Relaxed structures from a DFT study of Sc on Mo's site in free-standing monolayer 2H-MoS2

They can include metastable forms and reference structures, such as a clean host or a free molecule. Learned potentials proposed many of the starting structures, and made any amorphous part.

A slab (Mo35S72Sc, net moment 3 μB), relaxed in HSE06:
108
Lattice="18.902 0 0 -9.451 16.3696 0 0 0 19" pbc="T T F"
S 0 1.95 7.93
S -1.586 4.608 7.941
S 1.586 4.608 7.941
S -3.154 7.29 7.949
S 0 7.3 7.948
S 3.154 7.29 7.949
S -4.714 9.993 7.949
S -1.571 10.006 7.948
S 1.572 10.006 7.948
S 4.715 9.993 7.949
S -6.253 12.692 7.941
S -3.128 12.719 7.948
S 0 12.727 7.948
S 3.129 12.719 7.948
S 6.253 12.692 7.941
S -7.761 15.394 7.93
S -4.666 15.439 7.941
S 4.667 15.439 7.941
S 7.762 15.394 7.93
S -1.56 15.456 7.949
S 1.561 15.456 7.949
S 3.142 1.813 7.973
S 6.306 1.821 7.952
S 9.451 1.821 7.951
S 12.596 1.821 7.952
S 15.761 1.814 7.973
S 7.878 4.548 7.952
S 11.025 4.548 7.952
S 4.73 4.55 7.952
S 14.172 4.55 7.952
S 6.303 7.274 7.951
S 9.451 7.273 7.952
S 12.6 7.274 7.951
S 7.876 9.998 7.952
S 11.027 9.998 7.952
S 9.451 12.742 7.973
Sc 0.001 0 9.499
Mo 9.451 0 9.5
Mo 4.731 2.731 9.5
Mo 7.879 2.729 9.5
Mo 11.023 2.729 9.5
Mo 14.171 2.731 9.5
Mo -1.583 2.826 9.5
Mo 1.583 2.826 9.5
Mo -3.161 5.481 9.5
Mo 0 5.494 9.5
Mo 3.161 5.481 9.5
Mo 6.303 5.458 9.5
Mo 9.451 5.456 9.5
Mo 12.599 5.458 9.5
Mo -4.726 8.185 9.5
Mo -1.576 8.197 9.5
Mo 1.577 8.197 9.5
Mo 4.726 8.184 9.5
Mo 7.876 8.182 9.5
Mo 11.027 8.182 9.5
Mo -6.284 10.891 9.5
Mo -3.14 10.906 9.5
Mo 0 10.913 9.5
Mo 3.141 10.906 9.5
Mo 6.285 10.891 9.5
Mo 9.451 10.906 9.5
Mo -7.795 13.585 9.5
Mo -4.692 13.622 9.5
Mo -1.564 13.636 9.5
Mo 1.564 13.636 9.5
Mo 4.693 13.622 9.5
Mo 7.795 13.585 9.5
Mo -6.211 16.327 9.5
Mo 6.212 16.327 9.499
Mo -3.123 16.366 9.5
Mo 3.124 16.366 9.5
S 3.142 1.813 11.027
S 6.306 1.821 11.048
S 9.451 1.821 11.049
S 12.596 1.821 11.048
S 15.761 1.814 11.027
S 7.878 4.548 11.048
S 11.025 4.548 11.048
S 4.73 4.55 11.048
S 14.172 4.55 11.048
S 6.303 7.274 11.049
S 9.451 7.273 11.048
S 12.6 7.274 11.049
S 7.876 9.998 11.048
S 11.027 9.998 11.048
S 9.451 12.742 11.027
S 0 1.95 11.07
S -1.586 4.608 11.058
S 1.586 4.608 11.058
S -3.154 7.29 11.051
S 0 7.3 11.052
S 3.154 7.29 11.051
S -4.714 9.993 11.051
S -1.571 10.006 11.052
S 1.572 10.006 11.052
S 4.715 9.993 11.051
S -6.252 12.692 11.059
S -3.128 12.719 11.052
S 0 12.727 11.052
S 3.129 12.719 11.052
S 6.253 12.692 11.058
S -7.761 15.394 11.07
S -4.666 15.439 11.059
S 4.667 15.439 11.058
S 7.762 15.394 11.07
S -1.56 15.456 11.051
S 1.561 15.456 11.051

A slab (Mo35S72Sc, net moment 1 μB), relaxed in HSE06:
108
Lattice="18.902 0 0 -9.451 16.3696 0 0 0 19" pbc="T T F"
S 0.002 1.957 7.941
S -1.589 4.609 7.949
S 1.587 4.614 7.943
S -3.155 7.291 7.949
S -0.001 7.303 7.947
S 3.154 7.292 7.949
S -4.713 9.99 7.949
S -1.57 10.006 7.949
S 1.57 10.007 7.949
S 4.713 9.993 7.949
S -6.247 12.685 7.943
S -3.125 12.717 7.949
S 0.001 12.727 7.949
S 3.126 12.719 7.948
S 6.249 12.688 7.945
S -7.747 15.386 7.937
S -4.658 15.436 7.942
S 7.757 15.389 7.943
S -1.557 15.455 7.949
S 3.142 1.808 7.973
S 6.306 1.822 7.953
S 9.451 1.822 7.953
S 12.594 1.822 7.954
S 15.755 1.816 7.969
S 7.878 4.548 7.953
S 11.023 4.549 7.953
S 4.73 4.551 7.951
S 14.17 4.551 7.954
S 6.302 7.275 7.952
S 9.451 7.273 7.953
S 12.599 7.274 7.953
S 7.874 9.998 7.952
S 11.025 9.998 7.954
S 9.456 12.744 7.974
S 4.665 15.441 7.95
S 1.56 15.456 7.95
Mo 9.452 0 9.502
Mo 4.728 2.733 9.5
Mo 7.879 2.73 9.501
Mo 11.023 2.731 9.502
Mo 14.172 2.731 9.502
Mo -1.587 2.814 9.501
Mo 1.576 2.826 9.5
Mo -3.164 5.485 9.502
Mo 0.001 5.5 9.5
Mo 3.163 5.484 9.5
Mo 6.303 5.458 9.5
Mo 9.45 5.457 9.501
Mo 12.597 5.458 9.502
Mo -4.726 8.184 9.502
Mo -1.576 8.197 9.501
Mo 1.575 8.198 9.501
Mo 4.725 8.185 9.501
Mo 7.876 8.182 9.501
Mo 11.026 8.181 9.501
Mo -6.281 10.888 9.501
Mo -3.139 10.905 9.501
Mo 0 10.913 9.501
Mo 3.139 10.906 9.501
Mo 6.283 10.888 9.501
Mo 9.449 10.908 9.501
Mo -7.789 13.577 9.501
Mo -4.688 13.62 9.501
Mo -1.562 13.636 9.501
Mo 1.564 13.636 9.502
Mo 4.688 13.619 9.502
Mo 7.792 13.592 9.501
Mo -6.202 16.327 9.5
Mo 6.22 16.337 9.502
Sc -9.441 16.364 9.5
Mo -3.119 16.365 9.501
Mo 3.119 16.368 9.503
S 3.142 1.808 11.026
S 6.305 1.823 11.047
S 15.756 1.817 11.034
S 7.877 4.548 11.049
S 4.729 4.551 11.049
S 14.171 4.552 11.05
S 6.302 7.274 11.049
S 9.45 7.273 11.049
S 7.874 9.998 11.05
S 11.025 9.998 11.048
S 9.457 12.744 11.028
S 9.45 1.822 11.051
S 12.594 1.822 11.05
S 0.003 1.956 11.059
S 11.023 4.549 11.05
S -1.588 4.609 11.053
S 1.588 4.614 11.056
S -3.154 7.291 11.054
S 0 7.303 11.054
S 3.154 7.292 11.052
S 12.599 7.274 11.05
S -4.713 9.991 11.053
S -1.57 10.005 11.054
S 1.57 10.006 11.054
S 4.713 9.992 11.053
S -6.247 12.686 11.059
S -3.126 12.718 11.054
S 0 12.727 11.054
S 3.126 12.718 11.055
S 6.249 12.688 11.058
S -7.747 15.386 11.063
S -4.659 15.437 11.058
S 4.665 15.441 11.054
S 7.759 15.389 11.06
S -1.558 15.456 11.053
S 1.559 15.456 11.054

A slab (Mo35S72Sc, charge -1), relaxed in r2SCAN+rVV10:
108
Lattice="19.0338 0 0 -9.5169 16.4837 0 0 0 19" pbc="T T F"
S 6.351 1.832 7.944
S 9.52 1.833 7.945
S 12.688 1.832 7.946
S 0.001 1.972 7.941
S -1.598 4.644 7.94
S 1.602 4.643 7.94
S 4.763 4.582 7.944
S 7.935 4.579 7.945
S 11.104 4.579 7.946
S 14.275 4.581 7.946
S -3.173 7.345 7.94
S 3.177 7.345 7.939
S 6.348 7.326 7.945
S 9.519 7.325 7.945
S 12.69 7.325 7.946
S 0.002 7.356 7.937
S -4.742 10.062 7.94
S -1.579 10.077 7.94
S 1.583 10.077 7.94
S 4.746 10.062 7.94
S 7.932 10.07 7.945
S 11.106 10.07 7.945
S -6.294 12.776 7.941
S -3.144 12.806 7.938
S 0.002 12.815 7.941
S 3.148 12.806 7.939
S 6.297 12.777 7.942
S -7.808 15.498 7.941
S -4.694 15.547 7.94
S 4.697 15.548 7.942
S 7.811 15.498 7.943
S -1.566 15.561 7.94
S 1.571 15.561 7.941
S 3.164 1.825 7.955
S 15.875 1.825 7.958
S 9.519 12.832 7.956
Sc 0.002 0 9.494
Mo 4.759 2.747 9.497
Mo 7.935 2.748 9.5
Mo 11.104 2.748 9.501
Mo 14.279 2.746 9.499
Mo -1.59 2.829 9.496
Mo 1.595 2.828 9.495
Mo -3.183 5.526 9.499
Mo 0.002 5.543 9.498
Mo 3.186 5.527 9.498
Mo 6.349 5.495 9.499
Mo 9.519 5.495 9.501
Mo 12.69 5.495 9.501
Mo -4.754 8.243 9.501
Mo 4.758 8.243 9.5
Mo 7.933 8.24 9.5
Mo 11.105 8.24 9.501
Mo -1.584 8.256 9.5
Mo 1.588 8.256 9.5
Mo -6.321 10.963 9.499
Mo -3.158 10.982 9.5
Mo 0.002 10.989 9.501
Mo 3.162 10.982 9.501
Mo 6.325 10.963 9.5
Mo 9.519 10.991 9.499
Mo -7.862 13.69 9.497
Mo -4.715 13.712 9.498
Mo -1.572 13.729 9.501
Mo 1.576 13.729 9.501
Mo 4.719 13.712 9.5
Mo 7.866 13.69 9.497
Mo -6.269 16.449 9.496
Mo 6.273 16.448 9.497
Mo -3.137 16.478 9.499
Mo 0.002 16.481 9.501
Mo 3.14 16.478 9.5
S 3.163 1.825 11.037
S 15.877 1.824 11.037
S 0.002 1.97 11.048
S 9.519 12.834 11.038
S -7.809 15.499 11.049
S 7.814 15.499 11.049
S 6.349 1.832 11.053
S 9.519 1.833 11.056
S 12.689 1.832 11.055
S -1.597 4.642 11.055
S 1.602 4.641 11.054
S 4.762 4.581 11.052
S 7.933 4.579 11.055
S 11.104 4.579 11.056
S 14.276 4.58 11.054
S -3.173 7.344 11.061
S 3.177 7.343 11.06
S 6.348 7.325 11.055
S 9.519 7.325 11.056
S 12.69 7.325 11.056
S 0.002 7.354 11.061
S -4.743 10.062 11.061
S -1.579 10.076 11.061
S 1.583 10.076 11.061
S 4.746 10.062 11.061
S 7.932 10.071 11.054
S 11.106 10.071 11.054
S -6.295 12.778 11.055
S -3.146 12.807 11.062
S 0.002 12.815 11.062
S 3.15 12.806 11.063
S 6.299 12.778 11.056
S -4.696 15.548 11.055
S 4.699 15.548 11.057
S -1.568 15.562 11.061
S 1.571 15.561 11.061

A slab (Mo35S72Sc, charge -1, net moment 2 μB), relaxed in r2SCAN+rVV10:
108
Lattice="19.0338 0 0 -9.5169 16.4837 0 0 0 19" pbc="T T F"
S 3.179 1.834 7.949
S 6.352 1.832 7.947
S 9.519 1.833 7.945
S 12.69 1.832 7.947
S -0.007 1.946 7.925
S -1.592 4.635 7.938
S 1.6 4.616 7.945
S 4.764 4.584 7.946
S 7.935 4.58 7.945
S 11.105 4.579 7.946
S 14.277 4.581 7.944
S -3.171 7.341 7.942
S 0.003 7.347 7.94
S 3.174 7.337 7.94
S 6.347 7.327 7.945
S 9.519 7.327 7.946
S 12.691 7.327 7.945
S -4.744 10.065 7.942
S -1.58 10.076 7.941
S 1.582 10.074 7.941
S 4.746 10.062 7.942
S 7.933 10.074 7.946
S 11.106 10.073 7.945
S -6.294 12.785 7.937
S -3.151 12.812 7.94
S -0.001 12.815 7.941
S 3.149 12.807 7.94
S 6.294 12.78 7.933
S -7.832 15.501 7.925
S 4.701 15.545 7.935
S 7.822 15.503 7.928
S -4.718 15.56 7.945
S -1.574 15.563 7.94
S 1.571 15.562 7.941
S 15.877 1.821 7.965
S 9.516 12.842 7.968
Sc 0.007 0.001 9.5
Mo 3.228 0.001 9.5
Mo 7.936 2.75 9.501
Mo 11.104 2.747 9.5
Mo 14.279 2.75 9.5
Mo -1.574 2.829 9.5
Mo 1.612 2.791 9.5
Mo 4.764 2.751 9.501
Mo -3.179 5.519 9.5
Mo 0.002 5.53 9.5
Mo 3.182 5.519 9.501
Mo 6.35 5.497 9.501
Mo 9.52 5.496 9.501
Mo 12.691 5.496 9.5
Mo -4.754 8.243 9.501
Mo 4.756 8.241 9.501
Mo 7.932 8.243 9.501
Mo 11.106 8.243 9.501
Mo -1.583 8.253 9.501
Mo 1.587 8.252 9.501
Mo -6.326 10.97 9.5
Mo -3.159 10.985 9.501
Mo 0.001 10.989 9.501
Mo 3.161 10.981 9.5
Mo 6.326 10.969 9.5
Mo 9.521 10.991 9.5
Mo -7.845 13.702 9.5
Mo -4.725 13.719 9.5
Mo -1.576 13.732 9.501
Mo 1.574 13.73 9.5
Mo 4.723 13.715 9.5
Mo 7.845 13.682 9.5
Mo 6.258 16.444 9.5
Mo -3.145 16.478 9.501
Mo -0.001 16.481 9.501
Mo 3.146 16.476 9.5
S 15.877 1.821 11.035
S 9.516 12.843 11.032
S 3.178 1.834 11.052
S 6.352 1.832 11.055
S 9.519 1.833 11.056
S 12.691 1.832 11.054
S -0.007 1.946 11.075
S -1.592 4.635 11.062
S 1.6 4.616 11.055
S 4.763 4.584 11.055
S 7.935 4.58 11.056
S 11.105 4.579 11.055
S 14.277 4.581 11.056
S -3.171 7.34 11.059
S 0.003 7.347 11.061
S 3.174 7.337 11.061
S 6.347 7.327 11.056
S 9.519 7.327 11.055
S 12.691 7.327 11.056
S -4.744 10.065 11.059
S -1.58 10.076 11.06
S 1.582 10.074 11.06
S 4.746 10.062 11.059
S 7.933 10.074 11.054
S 11.105 10.074 11.056
S -6.295 12.785 11.064
S -3.151 12.812 11.061
S -0.001 12.815 11.06
S 3.149 12.807 11.06
S 6.294 12.781 11.067
S -7.833 15.501 11.075
S 4.702 15.545 11.066
S 7.823 15.503 11.071
S -4.718 15.56 11.056
S -1.574 15.563 11.061
S 1.571 15.562 11.06

A slab (Mo35S72Sc, charge -1, net moment 2 μB), relaxed in HSE06:
108
Lattice="18.902 0 0 -9.451 16.3696 0 0 0 19" pbc="T T F"
S -0.01 1.941 7.93
S -1.582 4.607 7.946
S 0.003 7.296 7.949
S 3.151 7.287 7.948
S -1.571 10.006 7.949
S 1.569 10.004 7.95
S -6.25 12.695 7.944
S -3.131 12.723 7.949
S -0.002 12.726 7.95
S 6.246 12.69 7.942
S -7.775 15.389 7.928
S 4.664 15.435 7.945
S 7.758 15.392 7.938
S -1.564 15.454 7.948
S 3.159 1.824 7.954
S 6.31 1.819 7.953
S 9.453 1.819 7.953
S 12.602 1.819 7.957
S 15.767 1.808 7.979
S 7.88 4.549 7.952
S 11.028 4.547 7.954
S 14.177 4.548 7.954
S 1.589 4.583 7.953
S 4.731 4.555 7.953
S -3.151 7.29 7.951
S 6.302 7.276 7.953
S 9.452 7.276 7.954
S 12.602 7.275 7.954
S -4.713 9.995 7.951
S 4.711 9.991 7.951
S 7.876 10.004 7.955
S 11.028 10.003 7.953
S 3.125 12.717 7.95
S 9.45 12.753 7.979
S -4.687 15.453 7.952
S 1.559 15.454 7.951
Sc 0.012 0.005 9.501
Mo 3.206 0.008 9.498
Mo 4.733 2.733 9.498
Mo 7.881 2.731 9.499
Mo 11.027 2.728 9.502
Mo 14.178 2.731 9.503
Mo -1.564 2.819 9.502
Mo 1.608 2.771 9.5
Mo -3.158 5.482 9.502
Mo 0.001 5.492 9.501
Mo 3.159 5.482 9.5
Mo 6.306 5.459 9.499
Mo 9.453 5.458 9.5
Mo 12.602 5.458 9.501
Mo -4.723 8.186 9.501
Mo -1.573 8.196 9.501
Mo 1.576 8.194 9.501
Mo 4.722 8.183 9.5
Mo 7.876 8.185 9.5
Mo 11.028 8.185 9.501
Mo -6.283 10.893 9.501
Mo -3.139 10.909 9.501
Mo -0.001 10.912 9.501
Mo 3.137 10.904 9.502
Mo 6.28 10.891 9.502
Mo 9.454 10.913 9.501
Mo -7.787 13.603 9.5
Mo -4.694 13.624 9.501
Mo -1.566 13.637 9.501
Mo 1.561 13.634 9.502
Mo 4.687 13.618 9.504
Mo 7.786 13.582 9.503
Mo 6.206 16.325 9.505
Mo -3.124 16.364 9.499
Mo -0.003 16.367 9.501
Mo 3.121 16.362 9.504
S 3.16 1.823 11.043
S 6.309 1.82 11.045
S 9.452 1.82 11.048
S 12.601 1.82 11.049
S 15.769 1.81 11.028
S 7.879 4.549 11.047
S 11.027 4.548 11.048
S 1.59 4.582 11.047
S 4.731 4.553 11.045
S 14.176 4.55 11.05
S 6.302 7.275 11.047
S 9.452 7.276 11.047
S 12.602 7.276 11.048
S 7.876 10.003 11.047
S 11.028 10.003 11.049
S 9.452 12.753 11.024
S -4.688 15.455 11.047
S -0.009 1.941 11.072
S -1.581 4.608 11.057
S -3.151 7.291 11.052
S 0.003 7.296 11.053
S 3.151 7.286 11.052
S -4.712 9.995 11.051
S -1.571 10.006 11.053
S 1.569 10.003 11.053
S 4.711 9.99 11.052
S -6.25 12.695 11.058
S -3.131 12.724 11.053
S -0.003 12.726 11.053
S 3.124 12.716 11.055
S 6.247 12.689 11.063
S -7.772 15.39 11.072
S 4.663 15.435 11.064
S 7.761 15.391 11.069
S -1.566 15.455 11.053
S 1.556 15.454 11.053

A slab (Mo35S72Sc, charge -1), relaxed in HSE06:
108
Lattice="18.902 0 0 -9.451 16.3696 0 0 0 19" pbc="T T F"
S 6.307 1.819 7.95
S 9.452 1.82 7.948
S 12.6 1.819 7.95
S -0.005 1.956 7.941
S 7.878 4.548 7.947
S 11.026 4.548 7.948
S 14.175 4.549 7.949
S -1.585 4.611 7.945
S 1.589 4.596 7.948
S -3.152 7.292 7.944
S 0.002 7.3 7.943
S 3.152 7.29 7.943
S 6.302 7.275 7.948
S 9.452 7.275 7.948
S 12.601 7.275 7.948
S -4.712 9.994 7.945
S -1.571 10.006 7.944
S 1.57 10.005 7.944
S 4.711 9.991 7.944
S 7.876 10.002 7.95
S 11.027 10.002 7.95
S -6.25 12.691 7.945
S -3.128 12.721 7.943
S -0.001 12.726 7.944
S 3.124 12.717 7.943
S 6.249 12.688 7.943
S -7.76 15.387 7.942
S -4.676 15.448 7.949
S 4.662 15.437 7.943
S 7.755 15.39 7.947
S -1.562 15.454 7.943
S 1.558 15.453 7.944
S 3.15 1.819 7.959
S 15.768 1.812 7.971
S 4.729 4.552 7.95
S 9.454 12.749 7.971
Sc 0.011 0.006 9.502
Mo 4.73 2.731 9.497
Mo 7.88 2.731 9.495
Mo 11.026 2.729 9.495
Mo 14.177 2.729 9.497
Mo -1.573 2.819 9.499
Mo 1.598 2.792 9.499
Mo -3.161 5.486 9.496
Mo 0.001 5.499 9.497
Mo 3.161 5.486 9.496
Mo 6.305 5.459 9.495
Mo 9.452 5.457 9.495
Mo 12.6 5.457 9.495
Mo -4.723 8.186 9.496
Mo -1.574 8.198 9.496
Mo 1.576 8.197 9.496
Mo 4.722 8.185 9.495
Mo 7.876 8.184 9.495
Mo 11.027 8.183 9.495
Mo -6.281 10.889 9.497
Mo -3.138 10.907 9.496
Mo -0.001 10.912 9.496
Mo 3.137 10.905 9.496
Mo 6.279 10.887 9.496
Mo 9.452 10.913 9.497
Mo -7.796 13.597 9.499
Mo -4.688 13.62 9.497
Mo -1.564 13.635 9.496
Mo 1.562 13.634 9.496
Mo 4.683 13.617 9.497
Mo 7.797 13.588 9.499
Mo 6.215 16.328 9.499
Mo -6.234 16.358 9.499
Mo -3.119 16.363 9.496
Mo -0.002 16.367 9.495
Mo 3.117 16.363 9.496
S 3.152 1.82 11.037
S 6.308 1.82 11.042
S 9.452 1.82 11.042
S 12.599 1.819 11.042
S 15.766 1.813 11.026
S 7.878 4.548 11.043
S 11.026 4.548 11.042
S 14.174 4.549 11.043
S 1.59 4.598 11.046
S 4.73 4.553 11.042
S -3.152 7.293 11.047
S 0.002 7.301 11.049
S 3.152 7.29 11.048
S 6.302 7.275 11.042
S 9.451 7.274 11.042
S 12.601 7.275 11.043
S -4.711 9.993 11.047
S -1.57 10.006 11.048
S 1.57 10.005 11.048
S 4.711 9.991 11.047
S 7.875 10.001 11.043
S 11.027 10 11.043
S -3.127 12.72 11.049
S -0.001 12.726 11.048
S 3.123 12.716 11.05
S 9.454 12.747 11.026
S -4.673 15.447 11.046
S -1.561 15.454 11.048
S 1.557 15.453 11.047
S -0.004 1.959 11.059
S -1.586 4.613 11.05
S -6.248 12.689 11.05
S 6.247 12.687 11.052
S -7.757 15.386 11.058
S 4.66 15.436 11.052
S 7.753 15.389 11.053

A slab (Mo35S72Sc, charge -2, net moment 1 μB), relaxed in r2SCAN+rVV10:
108
Lattice="19.0338 0 0 -9.5169 16.4837 0 0 0 19" pbc="T T F"
S 6.347 1.829 7.947
S 9.519 1.83 7.946
S 12.691 1.829 7.947
S 0.002 1.951 7.929
S -1.593 4.63 7.941
S 1.596 4.629 7.941
S 4.758 4.581 7.947
S 7.932 4.578 7.946
S 11.105 4.578 7.946
S 14.279 4.58 7.947
S -3.17 7.342 7.94
S 3.174 7.342 7.94
S 6.345 7.327 7.946
S 9.519 7.327 7.946
S 12.692 7.327 7.946
S 0.002 7.35 7.939
S -4.743 10.066 7.94
S -1.579 10.076 7.94
S 1.583 10.076 7.94
S 4.746 10.066 7.94
S 7.93 10.074 7.947
S 11.107 10.074 7.947
S -6.304 12.788 7.941
S -3.15 12.809 7.939
S 0.002 12.815 7.94
S 3.153 12.808 7.939
S 6.307 12.788 7.941
S -7.826 15.508 7.929
S -4.709 15.55 7.941
S 4.712 15.55 7.941
S 7.829 15.508 7.93
S -1.571 15.56 7.94
S 1.574 15.56 7.94
S 3.163 1.825 7.959
S 15.875 1.825 7.96
S 9.519 12.833 7.959
Sc 0.002 0 9.5
Mo 4.758 2.746 9.5
Mo 7.933 2.746 9.5
Mo 11.104 2.746 9.5
Mo 14.279 2.746 9.5
Mo -1.593 2.818 9.5
Mo 1.597 2.817 9.5
Mo -3.176 5.523 9.5
Mo 0.002 5.535 9.5
Mo 3.179 5.523 9.5
Mo 6.346 5.496 9.5
Mo 9.518 5.495 9.5
Mo 12.692 5.496 9.5
Mo -4.752 8.245 9.5
Mo 4.755 8.245 9.5
Mo 7.931 8.242 9.5
Mo 11.106 8.242 9.5
Mo -1.583 8.256 9.5
Mo 1.586 8.256 9.5
Mo -6.32 10.971 9.5
Mo -3.158 10.983 9.5
Mo 0.002 10.989 9.5
Mo 3.161 10.983 9.5
Mo 6.324 10.97 9.5
Mo 9.519 10.991 9.5
Mo -7.873 13.694 9.5
Mo -4.722 13.716 9.5
Mo -1.573 13.728 9.5
Mo 1.577 13.728 9.5
Mo 4.725 13.716 9.5
Mo 7.877 13.694 9.5
Mo -6.278 16.457 9.5
Mo -3.143 16.473 9.5
Mo 0.002 16.478 9.5
Mo 3.147 16.474 9.5
Mo 6.281 16.455 9.5
S 3.163 1.825 11.041
S 15.875 1.825 11.04
S 9.519 12.833 11.041
S 6.347 1.829 11.053
S 9.519 1.83 11.054
S 12.691 1.829 11.053
S 0.002 1.951 11.07
S -1.593 4.63 11.059
S 1.596 4.629 11.059
S 4.758 4.581 11.053
S 7.932 4.578 11.054
S 11.105 4.578 11.054
S 14.279 4.58 11.053
S -3.17 7.342 11.059
S 3.173 7.342 11.06
S 6.345 7.327 11.054
S 9.519 7.327 11.054
S 12.692 7.327 11.054
S 0.002 7.35 11.06
S -4.743 10.066 11.059
S -1.579 10.076 11.06
S 1.583 10.076 11.06
S 4.746 10.066 11.059
S 7.93 10.074 11.053
S 11.107 10.074 11.053
S -6.304 12.788 11.059
S -3.15 12.809 11.06
S 0.002 12.815 11.06
S 3.153 12.808 11.06
S 6.307 12.788 11.059
S -7.825 15.508 11.071
S -4.709 15.55 11.059
S 4.712 15.55 11.059
S 7.829 15.508 11.07
S -1.571 15.56 11.059
S 1.575 15.56 11.059

A slab (Mo35S72Sc, charge -2, net moment 1 μB), relaxed in HSE06:
108
Lattice="18.902 0 0 -9.451 16.3696 0 0 0 19" pbc="T T F"
S 0 1.947 7.936
S -1.584 4.6 7.949
S 1.585 4.598 7.949
S -3.15 7.291 7.949
S 0 7.299 7.948
S 3.15 7.291 7.949
S -4.712 9.996 7.949
S -1.57 10.007 7.948
S 1.57 10.006 7.948
S 4.712 9.996 7.949
S -6.262 12.699 7.949
S -3.13 12.72 7.948
S 0 12.726 7.948
S 3.129 12.719 7.947
S 6.261 12.698 7.949
S -7.766 15.396 7.933
S -4.677 15.443 7.949
S 4.675 15.441 7.948
S 7.765 15.396 7.936
S -1.562 15.452 7.949
S 1.561 15.452 7.949
S 3.142 1.813 7.968
S 6.303 1.817 7.955
S 9.451 1.818 7.954
S 12.6 1.817 7.955
S 15.764 1.812 7.969
S 4.725 4.55 7.955
S 7.876 4.547 7.954
S 11.027 4.547 7.954
S 14.178 4.549 7.955
S 6.3 7.276 7.954
S 9.451 7.275 7.954
S 12.602 7.276 7.954
S 7.873 10.003 7.955
S 11.029 10.003 7.955
S 9.451 12.742 7.968
Mo 4.726 2.729 9.5
Mo 7.878 2.728 9.5
Mo 11.026 2.728 9.5
Mo 14.177 2.728 9.5
Mo -1.584 2.803 9.5
Mo 1.588 2.799 9.5
Mo -3.156 5.486 9.5
Mo 0 5.498 9.5
Mo 3.156 5.486 9.5
Mo 6.301 5.458 9.5
Mo 9.451 5.456 9.5
Mo 12.602 5.457 9.5
Mo -4.721 8.188 9.5
Mo -1.574 8.199 9.5
Mo 1.574 8.198 9.5
Mo 4.721 8.187 9.5
Mo 7.875 8.184 9.5
Mo 11.027 8.184 9.5
Mo -6.278 10.893 9.5
Mo -3.138 10.907 9.5
Mo 0 10.913 9.5
Mo 3.138 10.907 9.5
Mo 6.278 10.893 9.5
Mo 9.451 10.913 9.5
Mo -7.821 13.594 9.5
Mo -4.691 13.621 9.5
Mo -1.564 13.633 9.5
Mo 1.564 13.633 9.5
Mo 4.69 13.62 9.5
Mo 7.82 13.595 9.5
Mo -6.232 16.345 9.5
Mo 6.232 16.339 9.499
Sc -9.446 16.367 9.5
Mo -3.122 16.36 9.5
Mo 0 16.364 9.5
Mo 3.122 16.36 9.5
S 3.142 1.813 11.032
S 6.303 1.817 11.045
S 9.451 1.818 11.046
S 12.6 1.817 11.045
S 15.764 1.812 11.03
S 4.725 4.55 11.045
S 7.876 4.547 11.046
S 11.027 4.547 11.046
S 14.178 4.549 11.045
S 6.3 7.276 11.046
S 9.451 7.275 11.046
S 12.602 7.276 11.046
S 7.873 10.003 11.045
S 11.029 10.003 11.045
S 9.451 12.742 11.032
S 0 1.947 11.064
S -1.584 4.6 11.051
S 1.585 4.598 11.051
S -3.15 7.291 11.051
S 0 7.299 11.053
S 3.15 7.291 11.052
S -4.712 9.996 11.051
S -1.57 10.007 11.052
S 1.57 10.007 11.052
S 4.712 9.996 11.051
S -6.262 12.699 11.051
S -3.13 12.72 11.052
S 0 12.726 11.052
S 3.129 12.72 11.052
S 6.261 12.698 11.051
S -7.766 15.397 11.067
S -4.677 15.443 11.051
S 4.675 15.441 11.051
S 7.765 15.396 11.063
S -1.562 15.452 11.051
S 1.561 15.452 11.051
